Relaxed structures from a DFT study of the aqueous oxidation of the Si-H bond of Si(NH2)3-H (a cluster model of hydrogen-rich nitride or polysilazane) by HO2⁻; 3 further explicit waters, multistep oxidation

They can include metastable forms and fragments. Learned potentials proposed many of the starting structures.

The reactants' complex (14 H, 3 N, 5 O and 1 Si atoms, charge -1, singlet), relaxed in B3LYP-D4 in a continuum of water:
23
pbc="F F F"
N 1.668 1.048 -0.322
Si 1.454 -0.112 -1.6
N 1.754 -1.634 -0.835
N -0.149 -0.036 -2.22
H 2.332 0.173 -2.767
O 0.034 0.843 1.968
O -1.267 0.418 1.44
O -0.706 -2.073 0.712
O -2.843 0.438 3.515
O -1.674 1.976 -0.666
H 1.459 2.014 -0.581
H 2.588 1.039 0.126
H 2.502 -1.675 -0.141
H 1.818 -2.455 -1.438
H -0.861 -0.647 -1.82
H -2.217 0.419 2.715
H -2.699 -0.409 3.961
H -0.944 -1.135 0.987
H 0.133 -1.975 0.21
H -1.159 1.47 -1.328
H -1.554 1.419 0.164
H -0.267 0.018 -3.231
H 0.599 0.878 1.149

The products' complex (14 H, 3 N, 5 O and 1 Si atoms, charge -1, singlet), relaxed in B3LYP-D4 in a continuum of water:
23
pbc="F F F"
N 1.335 1.643 -0.863
Si 0.406 0.55 0.144
N 1.53 -0.733 0.435
N 0.05 1.109 1.773
H 1.656 0.693 -2.43
O -0.984 0.245 -0.589
O -0.913 -0.888 -2.923
O -1.084 -1.007 3.177
O 1.699 0.135 -3.251
O -2.644 -1.32 0.781
H 2.226 1.965 -0.483
H 0.828 2.454 -1.217
H 1.288 -1.446 1.12
H 1.989 -1.166 -0.364
H 0.852 1.442 2.31
H -0.678 1.823 1.829
H -0.949 -1.842 -2.764
H -1.554 -0.63 3.936
H -0.656 -0.222 2.719
H -0.952 -0.462 -1.996
H 0.818 -0.302 -3.257
H -2.032 -0.729 0.245
H -2.233 -1.313 1.669

An intermediate (14 H, 3 N, 5 O and 1 Si atoms, charge -1, singlet), relaxed in B3LYP-D4 in a continuum of water:
23
pbc="F F F"
N -0.28 -0.551 1.493
Si 0.076 -1.147 -0.116
N -1.893 -1.741 -0.266
N 1.994 -0.706 0.153
H 0.426 -2.589 -0.27
O 2.025 2.047 -0.269
O 1.588 1.831 -1.663
O -0.066 -0.216 -1.419
O -1.909 1.68 -1.096
O -0.175 2.343 1.091
H -1.153 -0.811 1.946
H 0.464 -0.54 2.19
H -2.177 -2.45 0.417
H -2.045 -2.144 -1.195
H 2.125 0.341 0.132
H 2.409 -1.075 1.014
H 2.547 -1.086 -0.62
H -1.271 0.929 -1.288
H -0.32 1.394 1.316
H -1.464 2.111 -0.337
H -2.547 -0.957 -0.181
H 0.69 2.295 0.549
H 0.96 1.042 -1.584

An intermediate (14 H, 3 N, 5 O and 1 Si atoms, charge -1, singlet), relaxed in B3LYP-D4 in a continuum of water:
23
pbc="F F F"
N 0.383 1.066 -0.819
Si -0.855 0.431 0.429
N -2.224 1.115 -0.462
N -0.002 1.19 1.779
H -1.767 -0.355 1.4
O 0.432 -1.366 -1.228
O -0.454 -1.231 -0.054
O 2.662 -2.13 0.095
O -2.056 -0.664 -2.702
O 2.348 -0.363 2.287
H 1.23 1.489 -0.441
H 0.028 1.685 -1.547
H -3.131 1.075 0.001
H 1.515 0.143 2.098
H 0.463 2.088 1.641
H -1.214 -1.088 -2.449
H -2.218 -0.036 -1.949
H 2.538 -3.048 0.38
H 1.85 -1.913 -0.435
H -2.122 2.02 -0.922
H 2.447 -0.982 1.531
H -0.482 1.186 2.678
H 0.632 -0.311 -1.314
